Relaxed crystal structures

PtSnO4 (P2/m), relaxed in r2SCAN:
{"group": "P2/m", "cell": {"a": 4.622, "b": 3.197, "c": 4.667, "beta": 89.51}, "sites": [["Sn", "1a", 0, 0, 0], ["Pt", "1h", 0.5, 0.5, 0.5], ["O", "2m", 0.3022, 0, 0.3253], ["O", "2n", 0.205, 0.5, 0.8142]]}
